Relaxed surfaces of C32Sr6F7 (R3)

Miller indices refer to the conventional cell with roughly a = 9.9 Å, c = 20.1 Å. A slab's termination, or an adsorbate's site, needn't be the most stable one. Unless it was free, the lattice is the bulk crystal's, which may come from another functional.

A (0001) slab (64 C, 14 F and 12 Sr atoms), relaxed in r2SCAN with the first 42 atoms held:
90
Lattice="9.9244 0 0 -4.9622 8.5948 0 0 0 27.6463" pbc="T T F"
F 0.942 1.876 11.038
F -3.809 6.841 11.038
F 2.866 8.473 11.038
F -1.451 3.553 11.91
F 2.611 5.562 11.91
F -1.16 8.075 11.91
F 0 5.73 11.97
Sr 1.084 3.756 12.569
Sr -2.251 5.778 12.569
Sr 1.167 7.656 12.569
C 0 0 15.077
C 2.473 0.007 15.096
C 4.961 0.012 15.105
C 7.45 0.007 15.096
C 1.236 0.714 15.094
C 3.72 0.726 15.107
C 6.203 0.726 15.094
C 8.688 0.714 15.094
C 1.243 2.139 15.096
C 8.681 2.138 15.096
C 3.726 2.151 15.104
C 6.198 2.151 15.104
C 0.001 2.854 15.081
C 2.49 2.86 15.094
C 4.962 2.865 15.109
C 7.435 2.859 15.107
C 0.001 4.291 15.094
C 2.492 4.292 15.105
C 4.962 4.292 15.104
C 7.434 4.29 15.105
C -1.247 5.009 15.113
C 1.248 5.011 15.113
C 3.731 5.01 15.107
C 6.194 5.009 15.094
C -1.246 6.449 15.094
C 1.246 6.45 15.094
C 3.732 6.449 15.096
C 6.194 6.449 15.096
C -2.491 7.167 15.081
C -0.001 7.17 15.113
C 2.49 7.169 15.081
C 4.962 7.167 15.094
C 1.241 0.719 7.669
C 3.727 0.719 7.716
C 6.199 0.714 7.73
C 8.681 0.715 7.669
C 0 1.435 7.683
C 2.482 1.438 7.686
C 4.965 1.435 7.732
C 7.438 1.43 7.686
C 0.002 2.87 7.718
C 2.481 2.869 7.73
C 4.962 2.865 7.715
C 7.438 2.868 7.716
C -1.241 3.587 7.733
C 1.242 3.584 7.743
C 3.723 3.578 7.732
C 6.199 3.582 7.732
C 3.721 5.008 7.716
C 6.206 5.011 7.73
C -2.479 5.727 7.743
C 2.476 5.727 7.733
C 4.967 5.726 7.686
C -2.477 7.158 7.718
C 2.476 7.161 7.718
C 4.964 7.16 7.669
C -3.72 7.878 7.683
C -1.235 7.876 7.733
C 1.237 7.878 7.743
C 3.72 7.877 7.683
C -1.24 5.017 7.758
C 1.237 5.013 7.758
C 0 5.73 7.762
C 0.003 7.16 7.758
Sr 2.408 0.186 10.225
Sr 8.559 1.992 10.225
Sr 3.92 6.417 10.225
Sr -0.971 3.472 17.599
Sr 2.441 6.018 17.599
Sr -1.47 7.699 17.599
F 1.19 4.096 18.449
F -2.01 5.516 18.449
F 0.82 7.577 18.449
F 3.937 1.078 18.855
F 7.022 2.871 18.855
F 3.927 4.646 18.855
Sr 6.133 0.931 19.799
Sr 2.702 2.818 19.799
Sr 6.052 4.846 19.799
F 4.962 2.865 20.752

A (11-26) slab (128 C, 28 F and 24 Sr atoms), relaxed in r2SCAN with the first 68 atoms held:
180
Lattice="13.6288 0 0 6.4019 15.5966 0 0 0 26.9885" pbc="T T F"
Sr 10.483 10.215 11.579
Sr 12.438 6.54 11.749
F 10.367 7.827 11.808
C 6.023 1.204 11.876
C 4.826 3.82 11.856
C 4.216 5.12 11.87
C 16.659 7.713 11.878
C 16.052 9.011 11.889
C 14.855 11.627 11.868
C 14.243 12.922 11.879
C 13.027 15.502 11.879
Sr 10.223 2.562 11.974
Sr 8.644 6.128 12.023
F 10.933 4.88 12.355
C 6.623 2.274 12.625
C 6.028 3.586 12.609
C 4.816 6.19 12.623
C 4.223 7.485 12.624
C 16.652 10.08 12.629
C 16.054 11.389 12.621
C 14.848 13.982 12.615
C 14.243 15.271 12.613
F 8.82 11.16 12.892
Sr 6.945 12.743 12.944
F 7.131 15.361 13.066
C 8.455 0.747 13.343
C 16.058 13.756 13.34
C 7.843 2.048 13.353
C 6.621 4.655 13.368
C 6.021 5.961 13.362
C 4.821 8.549 13.365
C 4.223 9.845 13.361
C 16.649 12.456 13.353
F 11.739 10.665 13.621
F 13.419 7.442 13.747
Sr 13.978 9.816 13.811
F 8.928 13.61 13.806
C 9.651 0.515 14.097
C 8.438 3.117 14.113
C 7.842 4.427 14.096
C 6.631 7.031 14.094
C 6.024 8.32 14.099
C 4.824 10.913 14.088
C 17.846 12.219 14.09
C 16.649 14.816 14.09
Sr 4.081 4.091 14.539
Sr 6.036 0.416 14.709
C 10.257 1.59 14.839
F 3.965 1.703 14.768
C 9.65 2.887 14.849
C 8.453 5.503 14.828
C 7.841 6.798 14.839
C 6.625 9.378 14.839
C 6.023 10.677 14.837
C 18.455 13.293 14.817
C 17.845 14.592 14.83
Sr 10.223 12.035 14.934
Sr 2.242 0.004 14.983
F 10.933 14.353 15.315
C 12.043 0.066 15.583
C 11.45 1.361 15.584
C 10.25 3.956 15.59
C 9.652 5.265 15.581
C 8.446 7.858 15.575
C 7.841 9.147 15.573
C 6.623 11.747 15.585
C 6.028 13.058 15.57
F 2.418 5.036 15.853
Sr 11.219 1.251 8.459
Sr 8.105 7.604 8.483
F 6.206 8.999 8.465
C 9.345 11.484 8.497
C 8.741 12.634 8.51
C 10.488 8.783 8.59
F 17.638 14.386 8.58
C 13.926 0.907 8.721
C 10.953 7.533 8.692
C 7.295 15.238 8.728
F 7.295 5.348 8.925
C 11.252 9.935 8.94
C 10.657 11.228 8.947
Sr 6.117 12.819 8.889
C 12.318 7.273 9.078
C 9.332 13.806 9.088
C 8.672 15.084 9.15
C 1.037 2.052 9.22
C 12.86 5.928 9.226
C 12.074 4.745 9.303
F 9.014 1.907 9.358
C 14.003 3.317 9.424
C 12.557 3.481 9.481
C 13.063 8.388 9.608
C 12.507 9.721 9.575
C 11.271 12.33 9.624
Sr 7.046 3.184 9.686
C 10.613 13.608 9.693
C 2.957 0.577 9.76
C 2.342 1.878 9.781
C 14.764 4.456 9.827
C 14.197 5.776 9.759
F 17.825 11.512 9.801
C 14.296 8.186 10.335
C 13.11 10.802 10.31
C 12.493 12.099 10.338
C 4.213 0.368 10.419
C 2.997 2.967 10.439
C 2.411 4.266 10.428
C 14.876 6.877 10.374
C 11.227 14.678 10.408
Sr 5.46 9.472 10.577
Sr 16.816 13.526 10.6
F 7.437 7.857 10.803
F 11.009 0.492 10.907
F 6.734 11.405 10.911
C 4.824 1.446 11.125
C 4.226 2.741 11.125
F 8.591 3.994 11.132
C 3.028 5.353 11.124
C 16.074 6.648 11.118
C 14.881 9.259 11.083
C 14.295 10.56 11.073
C 13.057 13.161 11.112
C 12.439 14.44 11.127
Sr 13.403 0.564 11.16
F 19.139 13.84 11.181
F 14.904 9.327 15.817
Sr 14.601 6.877 16.016
C 12.034 2.422 16.339
C 11.432 3.711 16.344
C 10.233 6.326 16.329
C 9.646 7.621 16.315
C 8.444 10.221 16.323
C 7.832 11.515 16.347
C 6.594 14.112 16.378
C 19.629 15.413 16.359
F 5.51 4.546 16.508
F 7.089 1.212 16.581
F 3.19 7.64 16.558
Sr 7.651 3.484 16.973
C 10.268 8.7 17.008
C 9.672 9.992 17.023
C 13.846 0.9 17.062
C 13.247 2.191 17.051
C 12.023 4.782 17.079
C 11.427 6.08 17.07
C 8.434 12.594 17.088
C 7.823 13.88 17.1
Sr 17.404 13.764 17.42
Sr 5.977 9.876 17.538
C 1.489 0.694 17.708
C 13.879 3.268 17.742
C 11.512 8.492 17.676
C 10.345 11.098 17.656
C 9.727 12.404 17.693
C 8.504 14.986 17.721
C 13.246 4.555 17.786
C 12.058 7.165 17.754
F 17.76 11.403 17.889
Sr 4.03 5.932 17.977
Sr 16.074 9.503 17.987
C 11.677 10.912 18.139
C 2.192 1.821 18.228
C 12.242 9.603 18.193
C 10.452 13.532 18.182
F 15.514 14.697 18.248
C 9.842 14.826 18.195
C 1.546 3.085 18.302
C 13.898 5.647 18.431
C 13.308 6.955 18.407
C 4.162 0.42 18.547
C 12.346 12.117 18.47
C 11.834 13.32 18.508
C 3.55 1.583 18.557
C 13.58 9.364 18.606
C 14.079 8.117 18.693
F 4.707 8.309 18.663
Sr 6.984 0.141 18.779
C 2.209 4.245 18.776
C 15.252 5.436 18.818
F 7.666 2.414 18.977

A (0001) slab (64 C, 14 F and 12 Sr atoms), relaxed in r2SCAN with the first 41 atoms held:
90
Lattice="9.9244 0 0 -4.9622 8.5948 0 0 0 27.6977" pbc="T T F"
C 0 0 12.584
C 2.473 0.007 12.604
C 4.961 0.012 12.613
C 7.45 0.007 12.604
C 1.236 0.714 12.601
C 3.72 0.726 12.615
C 6.203 0.726 12.602
C 8.688 0.714 12.601
C 1.243 2.139 12.604
C 8.681 2.138 12.604
C 3.726 2.151 12.611
C 6.198 2.151 12.611
C 0.001 2.854 12.588
C 2.49 2.86 12.602
C 4.962 2.865 12.616
C 7.435 2.859 12.615
C 0.001 4.291 12.601
C 2.492 4.292 12.613
C 4.962 4.292 12.611
C 7.434 4.29 12.613
C -1.247 5.009 12.621
C 1.248 5.011 12.621
C 3.731 5.01 12.615
C 6.194 5.009 12.602
C -1.246 6.449 12.601
C 1.246 6.45 12.601
C 3.732 6.449 12.604
C 6.194 6.449 12.604
C -2.491 7.167 12.588
C -0.001 7.17 12.621
C 2.49 7.169 12.588
C 4.962 7.167 12.601
Sr -1.057 3.57 15.077
Sr 2.399 5.894 15.077
Sr -1.342 7.725 15.077
F 1.154 3.976 15.923
F -2.096 5.608 15.923
F 0.942 7.606 15.923
F 3.511 0.688 16.794
F 7.573 2.697 16.794
F 3.803 5.21 16.794
Sr 2.427 0.42 7.864
Sr 8.347 1.892 7.864
Sr 4.113 6.283 7.864
F 0.764 1.892 8.556
F -3.706 6.987 8.556
F 2.942 8.31 8.556
F 0 5.73 9.425
F -1.367 3.511 9.472
F 2.605 5.656 9.472
F -1.238 8.023 9.472
Sr 1.128 3.781 10.046
Sr -2.252 5.727 10.046
Sr 1.124 7.681 10.046
F 4.962 2.865 16.973
Sr 6.071 0.881 17.435
Sr 2.69 2.896 17.435
Sr 6.126 4.817 17.435
C 0 0 19.977
C -0.003 1.43 19.975
C 2.479 1.427 20.015
C 4.961 1.43 20.05
C 7.449 1.433 20.015
C -1.236 2.149 19.993
C 1.236 2.146 19.984
C -1.236 3.58 19.992
C 1.236 3.584 19.988
C 3.72 3.583 20.05
C 6.206 3.582 20.05
C -2.475 4.297 20.015
C -0.002 4.3 19.975
C 2.478 4.303 20.015
C -2.476 5.732 19.988
C 0 5.73 19.974
C 2.48 5.734 19.992
C 4.959 5.734 20.015
C -1.238 6.447 19.975
C 1.24 6.443 19.975
C 3.719 6.449 19.993
C -3.722 6.451 19.984
C -3.722 7.882 19.975
C -1.244 7.875 19.992
C 1.24 7.873 19.988
C 3.725 7.877 19.975
C -2.482 8.591 19.993
C -0.004 8.59 20.015
C 2.485 8.592 19.984
C 3.719 2.146 20.051
C 6.206 2.148 20.051
C 4.961 4.301 20.051

A (10-14) slab (96 C, 21 F and 18 Sr atoms), relaxed in r2SCAN with the first 45 atoms held:
135
Lattice="9.9244 0 0 0 13.6288 0 0 0 28.5945" pbc="T T F"
C 1.23 5.787 12.354
C 3.716 5.786 12.353
C 6.209 5.786 12.352
C 8.693 5.788 12.354
C 0 5.182 12.741
C 2.472 5.174 12.731
C 7.454 5.176 12.73
C 4.963 5.191 12.759
F 1.451 12.9 12.76
Sr 6.019 9.548 12.875
Sr 8.84 13.086 13.424
C 0 3.973 13.5
C 2.474 3.978 13.52
C 4.963 3.978 13.53
C 7.451 3.977 13.52
F 3.809 9.664 13.807
F 7.314 11.211 13.847
C 1.237 3.382 13.9
C 3.722 3.372 13.907
C 6.204 3.379 13.918
C 8.688 3.382 13.9
F 0 11.102 13.989
Sr 2.563 7.593 14.134
Sr 2.251 11.386 14.518
C 1.243 2.186 14.673
C 3.726 2.179 14.687
C 6.198 2.179 14.687
C 8.682 2.185 14.674
F 7.058 8.292 14.69
C -0.001 1.576 15.048
C 2.489 1.586 15.073
C 4.962 1.581 15.077
C 7.435 1.578 15.062
Sr 6.304 6.053 15.125
F 1.16 9.098 15.207
Sr 8.757 9.807 15.535
C -0.001 0.374 15.836
C 2.491 0.381 15.846
C 4.962 0.378 15.846
C 7.432 0.379 15.847
F 4.02 6.612 15.771
C 1.247 13.41 16.241
C 3.73 13.4 16.225
C 6.193 13.406 16.237
C 8.677 13.408 16.242
F 1.132 4.338 7.527
F 4.634 4.213 7.827
Sr 0.245 2.361 8.53
F 4.609 6.727 8.525
Sr 4.553 2.046 8.791
Sr 2.73 5.391 8.824
Sr 6.419 5.409 9.064
F 8.283 3.78 9.269
C 1.221 0.129 9.535
C 8.653 0.165 9.488
C 9.893 13.056 9.559
C 2.445 13.035 9.749
C 7.413 13.089 9.711
C 6.16 0.175 9.819
F 2.325 3.23 9.835
C 2.452 11.597 9.849
C 9.896 11.622 9.811
C 4.938 11.618 9.906
C 7.421 11.64 9.889
C 4.927 13.066 9.919
C 3.657 0.113 10.001
C 1.211 10.918 9.954
C 3.696 10.913 9.979
C 6.183 10.926 9.974
C 8.663 10.938 9.975
C 6.186 9.511 10.228
F 5.628 3.577 10.284
C 1.218 9.547 10.345
C 3.701 9.527 10.307
C 8.67 9.548 10.333
C 4.942 8.845 10.492
C 7.437 8.858 10.514
C 2.459 8.878 10.572
C 9.906 8.888 10.596
Sr 7.503 2.175 10.942
C 2.466 7.589 11.186
C 4.949 7.582 11.168
C 7.444 7.579 11.163
C 9.91 7.603 11.213
C 6.196 6.972 11.543
C 1.223 6.984 11.564
C 3.713 6.982 11.552
C 8.682 6.983 11.565
Sr 1.976 1.369 11.704
F 9.441 1.332 12.051
F 6.603 4.485 16.698
C 3.71 12.199 17.025
C 6.182 12.182 17
C 8.662 12.182 16.998
C 1.232 12.216 17.057
Sr 4.208 4.363 17.197
F 1.979 3.577 17.439
C 2.468 11.6 17.417
C 4.945 11.575 17.372
C 7.415 11.577 17.378
C 9.913 11.59 17.408
Sr 9.647 3.71 18.022
C 4.931 10.305 18.024
C 7.406 10.313 18.047
C 2.454 10.319 18.059
C 9.902 10.329 18.095
F 4.178 2.255 18.289
C 3.686 9.664 18.316
C 6.166 9.659 18.305
C 1.212 9.673 18.361
C 8.654 9.668 18.355
C 1.197 8.322 18.832
C 3.674 8.324 18.811
C 6.158 8.317 18.798
C 8.646 8.312 18.817
F 7.778 2.006 18.887
Sr 5.632 0.607 19.001
C 2.432 7.649 19.03
C 7.396 7.643 19.015
C 9.88 7.632 19.028
C 4.912 7.655 19.007
Sr 9.279 0.044 19.162
C 2.42 6.236 19.371
C 7.383 6.244 19.393
C 9.871 6.223 19.41
C 4.901 6.254 19.366
F 0.657 1.915 19.54
C 1.183 5.508 19.536
C 3.662 5.543 19.493
C 6.126 5.56 19.526
C 8.614 5.53 19.58
Sr 2.698 3.207 19.974
F 7.353 13.282 20.282
Sr 7.05 3.598 20.66
F 5.095 2.117 20.805

A (01-15) slab (96 C, 21 F and 18 Sr atoms), relaxed in r2SCAN with the first 51 atoms held:
135
Lattice="9.9244 0 0 4.9622 16.1126 0 0 0 26.9952" pbc="T T F"
C 3.732 9.103 11.277
C 6.194 9.103 11.277
C 8.678 9.102 11.275
C 11.17 9.102 11.274
F 6.116 16.065 11.425
F 3.803 1.448 11.635
C 3.731 7.828 11.946
C 6.194 7.821 11.935
C 8.678 7.83 11.951
C 11.172 7.832 11.951
C 2.492 7.19 12.273
C 4.962 7.189 12.271
C 7.434 7.188 12.274
C 9.925 7.183 12.263
Sr 6.129 1.378 12.413
F 12.535 15.326 12.786
F 9.924 15.504 12.762
C 2.49 5.911 12.919
C 4.962 5.922 12.929
C 7.435 5.916 12.931
C 9.925 5.899 12.91
Sr 8.582 11.37 12.891
C 3.726 5.285 13.252
C 6.198 5.285 13.252
C 8.681 5.27 13.251
C 11.167 5.272 13.25
Sr 7.673 15.821 13.273
Sr 12.324 9.742 13.73
F 10.867 11.651 13.698
F 8.473 13.541 13.705
C 1.236 4.003 13.9
C 3.72 4.02 13.907
C 6.203 4.014 13.895
C 8.688 4.003 13.901
C 2.473 3.376 14.226
C 4.961 3.384 14.232
C 7.45 3.375 14.227
C 9.924 3.361 14.213
Sr 11.009 14.024 14.198
F 7.829 9.874 14.613
Sr 8.867 7.675 14.794
C 2.471 2.093 14.87
C 4.961 2.11 14.897
C 7.453 2.095 14.869
C 9.925 2.099 14.881
C 1.231 1.462 15.212
C 3.716 1.46 15.21
C 6.208 1.461 15.209
C 8.694 1.462 15.212
F 11.078 8.424 15.36
F 3.803 9.92 15.57
C 13.641 15.591 8.27
C 4.967 14.898 8.438
C 6.205 15.632 8.419
C 11.16 15.615 8.431
Sr 7.343 1.718 8.518
C 12.402 14.887 8.511
C 8.682 15.655 8.528
F 10.237 7.208 8.571
C 7.445 14.922 8.608
C 9.922 14.942 8.632
F 6.08 6.733 8.653
Sr 8.074 7.825 8.9
C 4.968 13.518 8.931
C 7.445 13.537 9.021
C 12.403 13.522 9.002
C 9.924 13.556 9.05
C 6.205 12.881 9.263
C 8.686 12.898 9.312
C 11.161 12.893 9.316
C 13.65 12.874 9.26
F 2.074 3.823 9.484
Sr 2.486 1.486 9.657
F 8.353 5.491 9.757
C 3.724 11.6 9.918
C 6.197 11.603 9.907
C 8.687 11.608 9.918
C 11.168 11.607 9.932
F 5.937 2.964 10.097
Sr 10.746 5.592 10.131
C 4.962 10.976 10.246
C 7.435 10.979 10.234
C 9.93 10.977 10.252
C 12.41 10.98 10.252
Sr 6.048 5.231 10.403
F 7.986 1.379 10.836
C 4.964 9.729 10.939
C 7.432 9.721 10.924
C 9.931 9.721 10.934
C 12.41 9.714 10.916
Sr 13.923 15.376 10.929
F 4.475 7.312 15.697
C 1.23 0.197 15.912
C 3.709 0.167 15.858
C 6.204 0.215 15.928
C 8.686 0.205 15.924
Sr 5.895 9.314 16.08
C 7.429 15.68 16.247
C 9.921 15.657 16.201
Sr 5.551 5.297 16.345
C 4.957 15.688 16.259
C 12.414 15.69 16.263
F 7.168 7.21 16.365
C 4.955 14.414 16.904
C 7.431 14.405 16.905
C 9.917 14.397 16.891
C 12.406 14.406 16.892
C 6.196 13.773 17.205
C 8.676 13.756 17.192
C 11.156 13.755 17.191
C 13.643 13.769 17.198
Sr 2.741 7.742 17.387
Sr 7.567 2.494 17.616
F 5.226 3.157 17.618
C 8.681 12.426 17.716
C 11.152 12.427 17.723
F 7.546 4.846 17.818
C 6.196 12.455 17.765
C 13.636 12.461 17.773
C 9.915 11.734 17.93
C 4.952 11.809 18.049
C 7.44 11.779 17.977
C 12.395 11.79 17.985
Sr 4.402 1.071 18.261
F 4.885 6.392 18.285
C 9.912 10.311 18.257
C 8.664 9.608 18.406
C 11.171 9.627 18.373
C 7.439 10.383 18.375
C 12.394 10.394 18.351
C 3.715 9.711 18.537
C 4.953 10.425 18.49
C 6.192 9.711 18.624
Sr 7.18 7.34 18.862
F 6.463 1.206 19.188

A (01-15) slab (96 C, 21 F and 18 Sr atoms), relaxed in r2SCAN with the first 45 atoms held:
135
Lattice="9.9244 0 0 4.9622 16.1126 0 0 0 26.9053" pbc="T T F"
C 8.693 15.469 11.646
C 11.156 15.463 11.635
C 6.21 15.473 11.651
C 13.64 15.471 11.652
C 4.963 14.824 11.963
C 7.454 14.831 11.973
C 9.924 14.83 11.972
C 12.396 14.829 11.974
Sr 11.091 9.019 12.113
F 2.611 6.855 12.486
F 9.924 7.032 12.462
Sr 8.582 2.898 12.592
C 4.963 13.54 12.61
C 7.452 13.552 12.619
C 9.924 13.563 12.629
C 12.397 13.557 12.631
Sr 7.673 7.349 12.973
C 6.205 12.913 12.951
C 8.688 12.926 12.952
C 11.161 12.927 12.952
C 13.644 12.911 12.951
Sr 2.399 1.271 13.43
F 10.867 3.179 13.398
F 8.473 5.069 13.405
C 3.726 11.644 13.601
C 6.199 11.644 13.601
C 8.683 11.661 13.607
C 11.165 11.655 13.596
Sr 11.009 5.552 13.899
C 4.962 11.002 13.913
C 7.435 11.017 13.926
C 9.923 11.025 13.933
C 12.412 11.016 13.927
F 7.829 1.403 14.313
Sr 13.829 15.316 14.494
C 4.962 9.74 14.581
C 7.433 9.734 14.57
C 12.415 9.736 14.569
C 9.923 9.751 14.597
C 3.732 9.103 14.912
C 6.194 9.103 14.913
C 8.678 9.102 14.91
C 11.17 9.102 14.91
F 6.116 16.065 15.06
F 3.803 1.448 15.27
C 3.724 7.209 8.13
Sr 12.505 9.416 8.108
Sr 1.299 0.828 8.176
F 14.402 15.438 8.219
C 4.977 6.538 8.338
F 7.273 14.931 8.263
C 2.473 6.549 8.414
C 6.192 7.294 8.416
C 11.163 7.299 8.401
C 7.442 6.601 8.62
C 9.922 6.631 8.629
C 8.677 7.341 8.587
C 4.972 5.156 8.816
C 2.476 5.174 8.887
C 7.445 5.187 8.938
C 9.921 5.217 8.963
F 13.5 12.849 9.045
C 3.725 4.51 9.114
C 6.207 4.508 9.129
F 6.877 11.539 9.097
C 8.685 4.535 9.182
C 11.159 4.537 9.178
Sr 12.391 14.845 9.235
Sr 5.871 13.501 9.533
Sr 7.369 9.309 9.609
C 1.241 3.22 9.735
C 3.729 3.2 9.7
C 6.197 3.191 9.691
C 8.679 3.2 9.694
C 4.962 2.548 9.988
C 7.434 2.548 9.978
C 2.489 2.575 10.026
C 9.92 2.562 10.014
F 12.796 9.341 10.473
C 2.493 1.269 10.64
C 4.961 1.265 10.632
C 7.434 1.253 10.611
C 9.92 1.272 10.655
Sr 4.076 7.253 10.718
C 1.242 0.63 10.958
C 3.73 0.635 10.965
C 6.19 0.631 10.959
C 8.675 0.632 10.964
F 6.073 8.112 11.491
F 8.755 9.197 11.59
F 9.409 14.926 15.438
C 6.196 7.84 15.605
C 3.729 7.851 15.616
C 8.682 7.858 15.641
C 11.167 7.862 15.632
Sr 5.861 0.735 15.774
C 4.961 7.217 15.943
C 2.486 7.232 15.966
C 7.442 7.225 15.967
C 9.924 7.24 15.981
F 12.142 14.793 16.053
Sr 10.291 12.877 16.276
C 2.484 5.943 16.592
C 4.963 5.944 16.588
C 7.443 5.942 16.599
C 9.922 5.951 16.604
C 3.726 5.299 16.882
C 6.203 5.303 16.885
C 8.684 5.297 16.881
C 11.162 5.294 16.881
F 7.858 12.658 16.882
Sr 7.656 15.226 17.124
Sr 7.514 10.421 17.246
C 1.237 3.956 17.392
C 3.721 3.984 17.44
C 6.204 3.985 17.438
C 8.691 3.961 17.39
Sr 12.758 10.237 17.355
F 10.093 10.656 17.428
C 2.48 3.309 17.644
C 7.45 3.314 17.65
C 9.925 3.267 17.598
F 12.425 12.498 17.579
C 4.962 3.33 17.714
F 5.176 10.324 17.818
C 9.924 1.846 17.925
C 1.256 1.146 18.031
C 2.483 1.909 17.995
C 7.451 1.922 18.049
C 8.679 1.149 18.084
C 4.965 1.945 18.148
C 3.726 1.215 18.169
F 10.013 14.157 18.168
C 6.211 1.242 18.296
Sr 12.221 14.974 18.567
